Relaxed structures from a DFT study of an ordered monolayer of the phosphonic acid C6H7O3P (R-PO(OH)2 → RPO3* + H2, R = phenyl) on bare Mo(110)

They can include metastable forms, forms that only their symmetry keeps from distorting, and reference structures, such as a clean host or a free molecule. Many lattices were held, and may come from another functional. Learned potentials proposed many of the starting structures, and made any amorphous part.

A slab (12 C, 10 H, 24 Mo, 6 O and 2 P atoms), relaxed in rev-vdW-DF2 with the first 12 atoms held:
54
Lattice="0 7.7012 0 -5.4456 0 0 0 0 30" pbc="T T F"
Mo -4.538 1.284 1
Mo -1.815 1.284 1
Mo -2.723 3.851 1
Mo 0 3.851 1
Mo -3.63 6.418 1
Mo -0.908 6.418 1
Mo -2.723 0 3.223
Mo 0 0 3.223
Mo -3.63 2.567 3.223
Mo -0.908 2.567 3.223
Mo -4.538 5.134 3.223
Mo -1.815 5.134 3.223
Mo -0.016 3.843 5.432
Mo -2.73 3.852 5.414
Mo -0.894 6.42 5.445
Mo -4.524 1.288 5.47
Mo -1.806 1.263 5.51
Mo -3.627 6.428 5.468
Mo -3.619 2.672 7.518
Mo -1.871 5.074 7.542
Mo -0.896 2.547 7.706
Mo -4.565 5.13 7.653
Mo -2.687 7.595 7.723
Mo -5.432 7.679 7.687
O -2.464 2.283 9.396
O -3.947 0.241 9.506
O -4.97 2.549 9.462
O -1.177 7.332 9.489
O -1.942 4.941 9.658
O -4.875 5.42 9.714
P -3.775 1.714 10.009
P -0.835 5.906 10.116
H -1.835 3.019 11.657
C -3.693 1.915 11.777
C -0.881 6.033 11.9
H -2.806 7.022 11.909
H -0.13 0.91 12.172
H -4.436 5.021 12.183
C -2.618 2.639 12.319
C -1.987 6.634 12.52
C -4.729 1.453 12.601
C -5.288 5.499 12.676
C -2.579 2.883 13.692
C -2.036 6.732 13.911
C -4.676 1.697 13.973
H -1.749 3.457 14.111
C -5.35 5.588 14.068
H -2.891 7.217 14.386
C -3.603 2.41 14.517
H -0.037 1.334 14.614
H -4.54 5.171 14.67
C -0.993 6.213 14.684
H -3.568 2.603 15.593
H -1.031 6.293 15.774

A slab (12 C, 10 H, 24 Mo, 6 O and 2 P atoms), relaxed in rev-vdW-DF2 with the first 12 atoms held:
54
Lattice="0 7.7012 0 -5.4456 0 0 0 0 30" pbc="T T F"
Mo -4.538 1.284 1
Mo -1.815 1.284 1
Mo -2.723 3.851 1
Mo 0 3.851 1
Mo -3.63 6.418 1
Mo -0.908 6.418 1
Mo -2.723 0 3.223
Mo 0 0 3.223
Mo -3.63 2.567 3.223
Mo -0.908 2.567 3.223
Mo -4.538 5.134 3.223
Mo -1.815 5.134 3.223
Mo -1.807 1.267 5.412
Mo -0.014 3.838 5.442
Mo -4.538 1.279 5.479
Mo -2.74 3.873 5.462
Mo -3.63 6.418 5.502
Mo -0.898 6.41 5.469
Mo -1.028 2.553 7.545
Mo -2.624 0.058 7.602
Mo -3.563 2.589 7.576
Mo -5.435 0.012 7.723
Mo -1.736 5.103 7.703
Mo -4.606 5.175 7.675
O -0.284 1.563 9.377
O -2.343 6.21 9.384
O -4.193 3.623 9.456
O -1.287 3.798 9.532
O -4.839 6.557 9.549
O -3.148 0.791 9.785
P -0.06 2.976 10.009
P -3.446 7.026 10.117
H -1.4 5.654 11.581
H -1.981 1.772 11.692
C -0.08 2.814 11.78
C -3.28 6.687 11.862
H -3.633 3.798 12.139
C -1.188 2.154 12.344
C -2.134 6.009 12.31
H -5.126 7.672 12.433
C -4.492 3.296 12.591
C -4.233 7.147 12.782
C -1.25 1.977 13.725
C -1.95 5.792 13.676
C -4.57 3.12 13.975
H -1.062 5.256 14.019
C -4.037 6.93 14.146
H -2.102 1.45 14.162
C -0.221 2.463 14.539
H -3.766 3.497 14.609
C -2.897 6.255 14.594
H -4.782 7.29 14.86
H -0.271 2.322 15.623
H -2.749 6.086 15.664

A slab (12 C, 10 H, 24 Mo, 6 O and 2 P atoms), relaxed in rev-vdW-DF2 with the first 12 atoms held:
54
Lattice="-4.538 5.1342 0 -3.6304 -5.1342 0 0 0 30" pbc="T T F"
Mo -2.723 -3.851 1
Mo -6.353 -1.284 1
Mo -3.63 -1.284 1
Mo -0.908 -1.284 1
Mo -4.538 1.284 1
Mo -1.815 1.284 1
Mo -4.538 -2.567 3.223
Mo -1.815 -2.567 3.223
Mo -5.446 0 3.223
Mo -2.723 0 3.223
Mo 0 0 3.223
Mo -3.63 2.567 3.223
Mo -6.33 -1.278 5.42
Mo -5.434 3.845 5.38
Mo -3.624 -1.283 5.472
Mo -7.25 1.295 5.488
Mo -4.546 1.277 5.506
Mo -1.819 1.298 5.472
Mo -4.563 5.021 7.494
Mo -2.684 -0.105 7.57
Mo -3.634 2.675 7.557
Mo -1.854 -2.559 7.686
Mo -4.582 -2.546 7.727
Mo -5.4 -0.11 7.837
O -3.155 -2.804 9.394
O -4.861 2.433 9.429
O -3.729 0.128 9.453
O -2.418 2.324 9.453
O -0.646 0.067 9.618
O -6.294 0.202 9.851
P -3.675 1.592 10.005
P -3.096 -4.225 10.118
H -1.807 -2.224 11.695
C -3.671 1.573 11.78
C -3.221 -3.85 11.864
H -6.567 -1.528 11.911
H -4.383 -0.464 11.918
H -1.053 -0.241 12.298
C -2.431 -2.809 12.378
C -4.095 0.431 12.476
C -3.276 2.73 12.471
C -4.049 -4.59 12.715
C -2.448 -2.539 13.744
C -4.137 0.459 13.869
C -3.326 2.745 13.863
C -4.064 -4.309 14.082
H -1.821 -1.743 14.147
H -6.665 -1.486 14.405
H -4.461 -0.428 14.417
C -3.258 -3.292 14.598
C -3.76 1.614 14.56
H -1.085 0.257 14.75
H -3.268 -3.079 15.67
H -3.803 1.631 15.653

A slab (12 C, 10 H, 28 Mo, 6 O and 2 P atoms), relaxed in rev-vdW-DF2 with the first 14 atoms held:
58
Lattice="-9.076 2.5671 0 -0.9076 -5.1342 0 0 0 30" pbc="T T F"
Mo -2.723 -3.851 1
Mo -9.076 -1.284 1
Mo -6.353 -1.284 1
Mo -3.63 -1.284 1
Mo -0.908 -1.284 1
Mo -7.261 1.283 1
Mo -4.538 1.284 1
Mo -7.261 -2.567 3.223
Mo -4.538 -2.567 3.223
Mo -1.815 -2.567 3.223
Mo -8.168 0 3.223
Mo -5.446 0 3.223
Mo -2.723 0 3.223
Mo 0 0 3.223
Mo -2.727 -3.856 5.445
Mo -3.622 -1.274 5.439
Mo -0.909 -1.306 5.412
Mo -5.462 -3.838 5.481
Mo -9.08 -1.287 5.464
Mo -6.361 -1.275 5.465
Mo -7.25 1.306 5.461
Mo -4.524 -2.505 7.578
Mo -2.685 -0.063 7.587
Mo -0.067 -0.083 7.608
Mo -8.169 -0.048 7.553
Mo -1.837 -2.576 7.685
Mo -7.29 -2.543 7.73
Mo -5.414 0.064 7.651
O -3.897 -0.04 9.37
O -8.006 -1.034 9.482
O -5.945 1.316 9.519
O -4.56 -2.651 9.739
O -1.355 -2.72 9.716
O -9.026 2.474 9.716
P -9.436 -1.258 10.137
P -4.475 1.245 10.085
H -6.164 -0.441 11.738
C -4.478 0.925 11.834
C -9.265 -1.179 11.914
H -7.388 2.022 12.045
H -1.131 -1.806 12.068
H -3.677 -2.932 12.195
C -5.401 0.016 12.377
C -4.39 -3.633 12.637
C -0.675 -2.634 12.618
C -8.664 -2.245 12.601
C -5.328 -0.304 13.732
C -4.321 -3.967 13.99
C -0.566 -2.598 14.009
C -8.556 -2.199 13.991
H -6.043 -1.012 14.156
H -8.092 -3.034 14.522
C -4.335 0.268 14.535
H -3.543 -3.524 14.617
H -0.942 -1.729 14.556
C -9.049 -1.095 14.694
H -4.28 0.007 15.595
H -8.967 -1.064 15.784

A slab (12 C, 10 H, 28 Mo, 6 O and 2 P atoms), relaxed in rev-vdW-DF2 with the first 14 atoms held:
58
Lattice="-9.076 2.5671 0 -0.9076 -5.1342 0 0 0 30" pbc="T T F"
Mo -2.723 -3.851 1
Mo -9.076 -1.284 1
Mo -6.353 -1.284 1
Mo -3.63 -1.284 1
Mo -0.908 -1.284 1
Mo -7.261 1.283 1
Mo -4.538 1.284 1
Mo -7.261 -2.567 3.223
Mo -4.538 -2.567 3.223
Mo -1.815 -2.567 3.223
Mo -8.168 0 3.223
Mo -5.446 0 3.223
Mo -2.723 0 3.223
Mo 0 0 3.223
Mo -2.727 -3.855 5.444
Mo -3.622 -1.272 5.436
Mo -0.908 -1.307 5.41
Mo -5.464 -3.838 5.48
Mo -9.079 -1.286 5.465
Mo -6.363 -1.275 5.466
Mo -7.249 1.306 5.464
Mo -4.529 -2.498 7.569
Mo -8.17 -0.06 7.564
Mo -2.684 -0.063 7.584
Mo -0.07 -0.089 7.604
Mo -1.843 -2.575 7.682
Mo -7.294 -2.55 7.732
Mo -5.416 0.065 7.656
O -3.858 -0.016 9.383
O -8.053 -1.014 9.508
O -5.925 1.328 9.536
O -1.406 -2.727 9.722
O -4.575 -2.607 9.718
O -9.059 2.468 9.696
P -5.353 -3.872 10.086
P -9.485 -1.264 10.142
H -3.543 -1.021 11.597
C -4.346 0.975 11.842
C -9.367 -1.249 11.925
H -7.634 1.885 12.018
H -1.114 -1.827 12.121
C -3.81 -0.235 12.311
H -6.008 -2.196 12.372
C -8.868 -2.377 12.593
C -5.605 -3.142 12.742
C -0.729 -2.7 12.654
C -3.626 -0.417 13.682
C -0.663 -2.719 14.047
C -8.806 -2.386 13.986
H -3.217 -1.36 14.047
C -5.424 -3.339 14.11
H -7.513 1.867 14.502
H -0.99 -1.845 14.615
C -3.977 0.595 14.58
C -9.243 -1.276 14.713
H -5.698 -2.545 14.809
H -3.826 0.448 15.652
H -9.197 -1.286 15.805

A slab (12 C, 10 H, 28 Mo, 6 O and 2 P atoms), relaxed in rev-vdW-DF2 with the first 14 atoms held:
58
Lattice="-9.076 2.5671 0 -0.9076 -5.1342 0 0 0 30" pbc="T T F"
Mo -2.723 -3.851 1
Mo -9.076 -1.284 1
Mo -6.353 -1.284 1
Mo -3.63 -1.284 1
Mo -0.908 -1.284 1
Mo -7.261 1.283 1
Mo -4.538 1.284 1
Mo -7.261 -2.567 3.223
Mo -4.538 -2.567 3.223
Mo -1.815 -2.567 3.223
Mo -8.168 0 3.223
Mo -5.446 0 3.223
Mo -2.723 0 3.223
Mo 0 0 3.223
Mo -9.071 -1.301 5.428
Mo -6.363 -1.28 5.434
Mo -3.641 -1.279 5.446
Mo -0.89 -1.275 5.436
Mo -2.733 -3.852 5.458
Mo -5.451 -3.842 5.475
Mo -7.246 1.272 5.463
Mo -1.784 -2.498 7.529
Mo -4.604 -2.583 7.619
Mo -9.077 2.552 7.604
Mo -7.344 -2.572 7.692
Mo -5.389 -0.118 7.668
Mo -8.172 -0.008 7.659
Mo -2.704 0.036 7.652
O -4.136 -3.686 9.444
O -1.167 0.081 9.441
O -1.862 -2.511 9.649
O -5.552 -0.068 9.743
O -8.074 0.218 9.691
O -7.448 -2.846 9.763
P -2.681 -3.735 10.052
P -6.732 0.812 10.219
C -2.773 -3.826 11.825
H -3.562 -0.04 11.84
C -6.832 0.737 12.005
H -1.11 -2.461 12.084
H -5.922 -1.225 12.095
H -8.713 -2.472 12.201
C -2.849 0.524 12.448
C -1.86 -3.078 12.588
C -6.381 -0.414 12.669
C -7.454 1.768 12.724
C -2.916 0.493 13.84
C -1.938 -3.119 13.98
C -6.538 -0.523 14.051
C -7.614 1.649 14.106
H -3.685 -0.108 14.33
C -2.918 -3.898 14.603
H -1.235 -2.53 14.575
H -6.191 -1.423 14.564
H -9.007 -2.68 14.663
C -7.152 0.507 14.769
H -2.982 -3.922 15.694
H -7.274 0.419 15.852

A slab (6 C, 5 H, 16 Mo, 3 O and 1 P atoms), relaxed in rev-vdW-DF2 with the first 8 atoms held:
31
Lattice="5.4456 0 0 -1.8152 5.1342 0 0 0 30" pbc="T T F"
Mo 0.908 1.284 1
Mo 3.63 1.284 1
Mo 0 3.851 1
Mo 2.723 3.851 1
Mo 0 0 3.223
Mo 2.723 0 3.223
Mo -0.908 2.567 3.223
Mo 1.815 2.567 3.223
Mo -0.008 3.838 5.409
Mo 0.904 1.282 5.474
Mo 3.634 1.289 5.471
Mo 2.723 3.847 5.475
Mo 0.083 0.02 7.597
Mo 1.805 2.652 7.598
Mo 0.872 5.085 7.629
Mo 4.535 2.562 7.672
O -0.339 1.206 9.449
O 3.066 2.651 9.449
O 2.802 0.114 9.771
P 3.669 1.339 10.086
C 3.852 1.596 11.842
H 0.193 0.376 11.98
H 2.116 2.887 11.98
C 4.911 0.982 12.528
C 2.926 2.396 12.528
C -0.411 1.165 13.906
C 3.059 2.573 13.905
H 0.416 0.694 14.441
H 2.344 3.202 14.44
C 4.11 1.958 14.593
H 4.213 2.103 15.671

A slab (6 C, 5 H, 16 Mo, 3 O and 1 P atoms), relaxed in rev-vdW-DF2 with the first 8 atoms held:
31
Lattice="-5.4456 0 0 -0.9076 -5.1342 0 0 0 30" pbc="T T F"
Mo -5.446 -3.851 1
Mo -2.723 -3.851 1
Mo -3.63 -1.284 1
Mo -0.908 -1.284 1
Mo -4.538 -2.567 3.223
Mo -1.815 -2.567 3.223
Mo -2.723 0 3.223
Mo 0 0 3.223
Mo -5.454 -3.871 5.45
Mo -2.72 -3.841 5.435
Mo -3.624 -1.281 5.475
Mo -0.912 -1.275 5.465
Mo -0.957 -5.033 7.62
Mo -4.549 -2.611 7.556
Mo -1.764 -2.554 7.643
Mo -2.68 -0.015 7.658
O -4.201 -0.002 9.381
O -2.166 -1.41 9.487
O -4.495 -2.512 9.73
P -3.631 -1.302 10.068
H -2.705 -4.864 11.656
C -3.527 -1.028 11.825
H -5.235 -2.277 12.274
C -2.526 -0.185 12.334
C -4.464 -1.619 12.685
C -3.374 -5.069 13.704
H -2.597 -4.413 14.102
C -4.396 -1.363 14.055
C -3.401 -0.523 14.563
H -5.124 -1.822 14.728
H -3.352 -0.325 15.637

A slab (6 C, 5 H, 16 Mo, 3 O and 1 P atoms), relaxed in rev-vdW-DF2 with the first 8 atoms held:
31
Lattice="5.4456 0 0 -1.8152 5.1342 0 0 0 30" pbc="T T F"
Mo 0.908 1.284 1
Mo 3.63 1.284 1
Mo 0 3.851 1
Mo 2.723 3.851 1
Mo 0 0 3.223
Mo 2.723 0 3.223
Mo -0.908 2.567 3.223
Mo 1.815 2.567 3.223
Mo -0.008 3.84 5.41
Mo 0.904 1.284 5.474
Mo 3.635 1.29 5.471
Mo 2.724 3.848 5.474
Mo 0.083 0.022 7.597
Mo 1.809 2.652 7.597
Mo 0.871 5.084 7.629
Mo 4.534 2.563 7.67
O -0.338 1.22 9.442
O 3.077 2.65 9.438
O 2.795 0.113 9.783
P 3.67 1.332 10.088
H 0.151 2.875 11.579
C 3.865 1.591 11.84
C -0.54 2.419 12.295
H 2.164 0.367 12.378
C 2.975 1.002 12.748
C -0.394 2.646 13.663
H 0.423 3.278 14.022
C 3.13 1.237 14.115
C 4.167 2.056 14.571
H 2.436 0.783 14.826
H 4.286 2.236 15.642
